Relaxed structures: Aea2 Si2CN4(100) on I4/mmm Ca4Bi2O(001)

2 cells of Si2CN4(100) on 3 of Ca4Bi2O(001), with [001] along [010]; the film is strained by +1.6% and −2.3% in the plane and −0.2% along its normal. The learned potential PET-MAD placed the film on the substrate, for up to three pairs of terminations. DFT then relaxed up to 6 Å on each side of the interface, with the rest of the substrate held and the rest of the film rigid, and the same atoms of each slab alone.

The interface (18 Bi, 14 C, 36 Ca, 56 N, 9 O and 28 Si atoms), relaxed in r2SCAN+rVV10:
161
Lattice="4.7218 0 0 0 14.1655 0 0 0 56" pbc="T T F"
Ca 4.719 0 7.329
Ca 4.719 4.722 7.329
Ca 4.719 9.444 7.329
Bi 2.355 2.361 7.472
Bi 2.355 7.083 7.472
Bi 2.355 11.805 7.472
O 4.721 4.72 9.79
O 4.721 9.442 9.79
O 4.721 14.164 9.79
Ca 2.358 -0.001 9.854
Ca 0 2.36 9.855
Ca 2.358 4.721 9.854
Ca 0 7.082 9.855
Ca 2.358 9.443 9.854
Ca 0 11.803 9.855
Bi 2.361 2.361 12.173
Bi 2.361 7.083 12.173
Bi 2.361 11.805 12.173
Ca 0 0 12.545
Ca 0 4.722 12.545
Ca 0 9.444 12.545
Ca 2.361 2.361 15.403
Ca 2.361 7.083 15.403
Ca 2.361 11.805 15.403
Bi 0 0 15.774
Bi 0 4.722 15.774
Bi 0 9.444 15.774
Ca 2.361 0 18.09
Ca 0 2.361 18.09
O 2.361 2.361 18.09
Ca 2.361 4.722 18.09
Ca 0 7.083 18.09
O 2.361 7.083 18.09
Ca 2.361 9.444 18.09
Ca 0 11.805 18.09
O 2.361 11.805 18.09
Bi 0 0 20.407
Bi 0 4.722 20.407
Bi 0 9.444 20.407
Ca 2.361 2.361 20.778
Ca 2.361 7.083 20.778
Ca 2.361 11.805 20.778
Ca 0 0 23.636
Ca 0 4.722 23.636
Ca 0 9.444 23.636
Bi 2.361 2.361 24.007
Bi 2.361 7.083 24.007
Bi 2.361 11.805 24.007
O 4.686 9.467 25.962
O 0.071 4.712 26.24
Ca 0.021 7.147 26.25
Ca 2.427 4.78 26.274
Ca 2.322 9.406 26.271
Ca 4.645 11.729 26.283
Ca 0.034 2.393 26.393
Ca 2.338 14.156 26.408
O 4.699 -0.001 26.524
Bi 2.433 7.121 28.487
Bi 2.01 11.687 28.637
Bi 2.606 2.488 28.891
Ca 0.19 4.942 28.871
Ca 4.605 14.052 29.11
Ca 4.442 9.357 29.51
N 0.651 4.176 30.971
Si 1.982 10.695 31.24
N 3.637 10.749 31.24
Si 3.928 3.42 31.34
N 1.358 9.076 31.326
N 3.988 13.6 31.57
C 1.413 7.894 31.678
C 4.009 0.629 31.877
N 4.035 1.82 32.049
N 1.375 6.734 31.96
Si 1.477 4.993 32.179
Si 4.21 11.958 32.225
N 3.107 4.523 32.402
N 1.177 11.728 32.375
N 0.84 4.684 33.759
N 3.479 11.858 33.802
Si 3.9 5.042 33.889
Si 1.799 12.157 33.929
N 3.635 6.712 34.175
N 1.46 13.795 34.235
C 1.448 0.826 34.41
C 3.741 7.903 34.362
N 3.794 9.102 34.531
N 1.375 2.018 34.566
Si 1.617 3.666 34.926
Si 4.088 10.736 34.954
N 3.273 4.037 35.125
N 1.034 11.106 35.091
N 0.973 4.019 36.475
N 3.334 11.102 36.475
Si 4.034 3.641 36.638
Si 1.673 10.723 36.638
N 3.766 1.996 36.982
N 1.405 9.079 36.982
C 3.793 0.808 37.155
C 1.432 7.891 37.155
N 1.4 6.701 37.32
N 3.761 13.784 37.32
Si 1.674 5.056 37.66
Si 4.035 12.139 37.66
N 3.333 4.678 37.823
N 0.972 11.761 37.823
N 0.974 4.677 39.192
N 3.335 11.76 39.192
Si 4.036 5.053 39.355
Si 1.675 12.136 39.355
N 3.765 6.698 39.697
N 1.404 13.78 39.697
C 1.433 0.804 39.864
C 3.793 7.887 39.864
N 1.407 1.992 40.04
N 3.768 9.075 40.04
Si 1.674 3.639 40.378
Si 4.035 10.722 40.378
N 3.335 4.013 40.538
N 0.974 11.096 40.538
N 0.973 4.019 41.909
N 3.334 11.102 41.909
Si 4.034 3.641 42.072
Si 1.673 10.723 42.072
N 3.766 1.996 42.416
N 1.405 9.079 42.416
C 3.793 0.808 42.589
C 1.432 7.891 42.589
N 1.4 6.701 42.754
N 3.761 13.784 42.754
Si 1.674 5.056 43.094
Si 4.035 12.139 43.094
N 3.333 4.678 43.257
N 0.972 11.761 43.257
N 0.967 4.658 44.616
N 3.328 11.741 44.616
Si 4.031 5.038 44.793
Si 1.67 12.12 44.793
N 3.756 6.68 45.184
N 1.395 13.763 45.184
C 1.426 0.791 45.358
C 3.787 7.874 45.358
N 1.394 1.982 45.549
N 3.755 9.065 45.549
Si 1.668 3.637 45.823
Si 4.029 10.72 45.823
N 3.333 4.003 45.977
N 0.972 11.085 45.977
N 0.957 4.179 47.324
N 3.318 11.261 47.324
Si 4.012 3.87 47.602
Si 1.651 10.953 47.602
N 3.859 2.206 48.045
N 1.498 9.289 48.045
C 3.773 1.02 48.076
Si 1.883 5.369 48.112
N 1.22 6.893 48.093
C 1.412 8.103 48.076
Si 4.244 12.452 48.112
N 3.581 13.975 48.093
N 3.345 4.974 48.658
N 0.984 12.056 48.658

The strained slab of Aea2 Si2CN4(100) alone (14 C, 56 N and 28 Si atoms), relaxed in r2SCAN+rVV10:
98
Lattice="4.7218 0 0 0 14.1655 0 0 0 30.72" pbc="T T F"
N 0.985 3.789 6.556
N 3.345 10.871 6.556
C 3.766 0.631 7.128
N 3.609 1.841 7.06
Si 4.245 3.369 7.083
C 1.405 7.713 7.127
N 1.248 8.924 7.059
Si 1.884 10.452 7.083
N 1.488 6.525 7.19
N 3.849 13.608 7.19
Si 1.655 4.866 7.635
Si 4.016 11.949 7.634
N 3.322 4.54 7.91
N 0.961 11.623 7.91
N 0.974 4.723 9.255
N 3.335 11.806 9.255
Si 4.031 5.084 9.41
Si 1.67 12.167 9.41
N 3.736 6.735 9.689
N 1.375 13.818 9.688
C 1.414 0.847 9.874
C 3.775 7.93 9.874
N 1.394 2.043 10.047
N 3.755 9.126 10.047
Si 1.67 3.686 10.438
Si 4.03 10.769 10.439
N 3.329 4.063 10.615
N 0.969 11.146 10.615
N 0.971 4.046 11.975
N 3.332 11.129 11.975
Si 4.032 3.667 12.138
Si 1.671 10.75 12.138
N 3.764 2.022 12.483
N 1.403 9.105 12.483
C 3.791 0.835 12.655
C 1.43 7.918 12.655
N 1.398 6.728 12.821
N 3.759 13.81 12.821
Si 1.671 5.083 13.161
Si 4.032 12.166 13.161
N 3.331 4.705 13.324
N 0.97 11.787 13.324
N 0.972 4.704 14.693
N 3.333 11.786 14.693
Si 4.034 5.08 14.855
Si 1.673 12.162 14.855
N 3.763 6.724 15.197
N 1.402 13.807 15.197
C 1.43 0.831 15.364
C 3.791 7.914 15.364
N 1.405 2.019 15.54
N 3.766 9.101 15.54
Si 1.672 3.666 15.878
Si 4.033 10.748 15.878
N 3.332 4.04 16.038
N 0.972 11.123 16.038
N 0.971 4.046 17.409
N 3.332 11.129 17.409
Si 4.032 3.667 17.572
Si 1.671 10.75 17.572
N 3.764 2.022 17.916
N 1.403 9.105 17.916
C 3.791 0.835 18.089
C 1.43 7.918 18.089
N 1.398 6.728 18.255
N 3.759 13.81 18.255
Si 1.671 5.083 18.595
Si 4.032 12.166 18.595
N 3.331 4.705 18.758
N 0.97 11.787 18.758
N 0.964 4.684 20.116
N 3.325 11.767 20.116
Si 4.029 5.064 20.294
Si 1.668 12.147 20.294
N 3.754 6.707 20.684
N 1.393 13.79 20.684
C 1.424 0.818 20.858
C 3.784 7.9 20.858
N 1.392 2.009 21.049
N 3.753 9.092 21.049
Si 1.666 3.664 21.323
Si 4.027 10.747 21.323
N 3.33 4.029 21.478
N 0.97 11.112 21.478
N 0.955 4.205 22.824
N 3.316 11.288 22.824
Si 4.01 3.897 23.103
Si 1.649 10.98 23.103
N 3.857 2.232 23.546
N 1.496 9.315 23.546
C 3.771 1.047 23.576
Si 1.881 5.396 23.613
N 1.217 6.919 23.594
C 1.41 8.13 23.576
Si 4.242 12.478 23.613
N 3.578 14.002 23.594
N 3.343 5 24.159
N 0.982 12.083 24.159
